Relaxed surfaces of NaCa12Sn4BiTe18 (P4/mmm)

Miller indices refer to the conventional cell with roughly a = 13.5 Å, c = 6.4 Å. A slab's termination, or an adsorbate's site, needn't be the most stable one. Unless it was free, the lattice is the bulk crystal's, which may come from another functional.

A (110) slab (2 Bi, 24 Ca, 2 Na, 8 Sn and 36 Te atoms), relaxed in r2SCAN:
72
Lattice="6.3592 0 0 0 19.2284 0 0 0 31.2086" pbc="T T F"
Te 0 0 7.307
Te 0 6.346 7.53
Te 0 12.882 7.53
Te 3.18 3.201 7.555
Te 3.18 9.614 7.634
Te 3.18 16.027 7.555
Ca 3.18 0 7.742
Ca 0 3.091 7.74
Ca 3.18 6.325 7.737
Sn 0 9.614 7.715
Ca 3.18 12.904 7.737
Ca 0 16.138 7.74
Na 0 0 10.571
Sn 0 6.304 10.643
Te 0 9.614 10.641
Sn 0 12.924 10.643
Bi 3.18 9.614 10.703
Te 3.18 0 10.834
Ca 3.18 3.112 10.768
Te 0 3.271 10.839
Te 3.18 6.448 10.829
Te 3.18 12.781 10.829
Te 0 15.958 10.839
Ca 3.18 16.116 10.768
Te 3.18 9.614 13.948
Ca 3.18 0 13.959
Ca 0 3.212 14.027
Te 3.18 3.202 13.98
Te 0 6.414 14.004
Te 0 12.814 14.004
Ca 0 16.017 14.027
Te 3.18 16.027 13.98
Te 0 0 14.083
Ca 3.18 6.396 14.052
Ca 3.18 12.832 14.052
Sn 0 9.614 14.151
Sn 0 0 17.057
Te 0 9.614 17.125
Te 0 3.2 17.204
Ca 3.18 3.218 17.157
Ca 0 6.402 17.182
Te 3.18 6.412 17.229
Ca 3.18 9.614 17.249
Ca 0 12.826 17.182
Te 3.18 12.816 17.229
Te 0 16.028 17.204
Ca 3.18 16.011 17.157
Te 3.18 0 17.26
Te 3.18 3.167 20.38
Te 0 6.344 20.37
Ca 3.18 6.502 20.441
Te 3.18 9.614 20.374
Ca 3.18 12.726 20.441
Te 0 12.885 20.37
Te 3.18 16.062 20.38
Bi 3.18 0 20.506
Te 0 0 20.568
Sn 0 3.31 20.566
Na 0 9.614 20.638
Sn 0 15.918 20.566
Sn 0 0 23.493
Ca 3.18 3.289 23.472
Ca 0 6.523 23.469
Ca 3.18 9.614 23.467
Ca 0 12.705 23.469
Ca 3.18 15.939 23.472
Te 3.18 0 23.575
Te 0 3.268 23.679
Te 3.18 6.413 23.653
Te 3.18 12.816 23.653
Te 0 15.96 23.679
Te 0 9.614 23.901

A (001) slab (2 Bi, 24 Ca, 2 Na, 8 Sn and 36 Te atoms), relaxed in r2SCAN with the first 36 atoms held:
72
Lattice="13.5965 0 0 0 13.5965 0 0 0 24.5588" pbc="T T F"
Na 0 0 10.69
Ca 4.498 0 10.69
Ca 9.099 0 10.69
Te 2.324 2.324 10.69
Te 6.798 2.252 10.69
Te 11.272 2.324 10.69
Ca 0 4.498 10.69
Sn 4.498 4.498 10.69
Sn 9.098 4.498 10.69
Te 2.252 6.798 10.69
Te 6.798 6.798 10.69
Te 11.345 6.798 10.69
Ca 0 9.099 10.69
Sn 4.498 9.098 10.69
Sn 9.098 9.098 10.69
Te 2.324 11.272 10.69
Te 6.798 11.345 10.69
Te 11.272 11.272 10.69
Te 0 0 13.869
Te 4.525 0 13.869
Te 9.072 0 13.869
Ca 2.207 2.207 13.869
Ca 6.798 2.233 13.869
Ca 11.389 2.207 13.869
Te 0 4.525 13.869
Te 4.555 4.555 13.869
Te 9.041 4.555 13.869
Ca 2.233 6.798 13.869
Bi 6.798 6.798 13.869
Ca 11.363 6.798 13.869
Te 4.555 9.041 13.869
Te 9.041 9.041 13.869
Te 0 9.072 13.869
Ca 2.207 11.389 13.869
Ca 6.798 11.363 13.869
Ca 11.389 11.389 13.869
Te 0 0 7.312
Te 4.52 0 7.412
Te 9.077 0 7.412
Te 0 4.52 7.412
Te 0 9.077 7.412
Te 4.545 4.545 7.496
Te 9.051 4.545 7.496
Te 4.545 9.051 7.496
Te 9.051 9.051 7.496
Ca 2.21 2.21 7.63
Ca 6.798 2.219 7.633
Ca 11.386 2.21 7.63
Ca 2.219 6.798 7.633
Ca 11.378 6.798 7.633
Ca 2.21 11.386 7.63
Ca 6.798 11.378 7.633
Ca 11.386 11.386 7.63
Bi 6.798 6.798 7.78
Te 6.798 6.798 16.757
Sn 4.452 4.452 16.907
Sn 9.145 4.452 16.907
Sn 4.452 9.145 16.907
Sn 9.145 9.145 16.907
Na 0 0 16.972
Ca 4.511 0 16.954
Ca 9.086 0 16.954
Te 6.798 2.223 17.024
Te 2.309 2.309 17.039
Te 11.287 2.309 17.039
Ca 0 4.511 16.954
Te 2.223 6.798 17.024
Te 11.374 6.798 17.024
Ca 0 9.086 16.954
Te 2.309 11.287 17.039
Te 11.287 11.287 17.039
Te 6.798 11.374 17.024

A (210) slab (2 Bi, 24 Ca, 2 Na, 8 Sn and 36 Te atoms), relaxed in r2SCAN with the first 24 atoms held:
72
Lattice="6.3592 0 0 0 30.4028 0 0 0 26.2392" pbc="T T F"
Sn 0 0.045 11.624
Ca 0 10.103 11.624
Te 3.18 10.128 11.612
Ca 0 20.253 11.578
Te 3.18 20.265 11.602
Te 3.18 30.372 11.599
Te 0 2.962 12.596
Ca 3.18 3.119 12.649
Te 0 13.168 12.609
Ca 3.18 13.16 12.593
Te 0 23.296 12.629
Ca 3.18 23.279 12.637
Na 0 6.081 13.636
Te 3.18 6.081 13.636
Sn 0 16.23 13.591
Te 3.18 26.359 13.605
Te 3.18 16.205 13.666
Sn 0 26.334 13.681
Ca 3.18 9.042 14.623
Te 0 19.268 14.643
Ca 3.18 19.284 14.635
Te 0 9.199 14.675
Te 0 29.396 14.662
Ca 3.18 29.404 14.678
Te 3.18 18.437 7.315
Na 0 18.447 7.432
Te 3.18 8.272 7.544
Te 3.18 28.465 7.545
Sn 0 8.395 7.74
Sn 0 28.645 7.738
Te 0 1.065 8.516
Te 0 11.211 8.581
Ca 3.18 21.163 8.579
Te 0 21.388 8.63
Ca 3.18 1.037 8.733
Ca 3.18 11.121 8.682
Te 3.18 4.024 9.544
Te 3.18 14.18 9.562
Te 3.18 24.316 9.608
Ca 0 4.05 9.742
Ca 0 14.166 9.733
Sn 0 24.076 9.716
Ca 3.18 17.287 10.086
Bi 3.18 27.334 10.264
Te 0 7.133 10.438
Te 0 27.436 10.426
Ca 3.18 7.086 10.469
Te 0 17.209 10.645
Te 3.18 2.027 15.716
Te 3.18 12.197 15.72
Te 3.18 22.338 15.713
Ca 0 22.318 15.799
Ca 0 2.114 15.861
Sn 0 12.026 15.936
Bi 3.18 15.264 16.438
Ca 3.18 5.146 16.509
Ca 3.18 25.431 16.478
Te 0 25.364 16.597
Te 0 15.231 16.699
Te 0 5.031 16.89
Ca 0 8.045 17.532
Sn 0 18.359 17.513
Te 3.18 18.191 17.638
Ca 0 28.419 17.584
Te 3.18 8.016 17.714
Te 3.18 28.215 17.744
Ca 3.18 0.739 18.512
Ca 3.18 10.876 18.511
Ca 3.18 21.069 18.498
Te 0 0.838 18.817
Te 0 11.007 18.798
Te 0 21.254 18.752
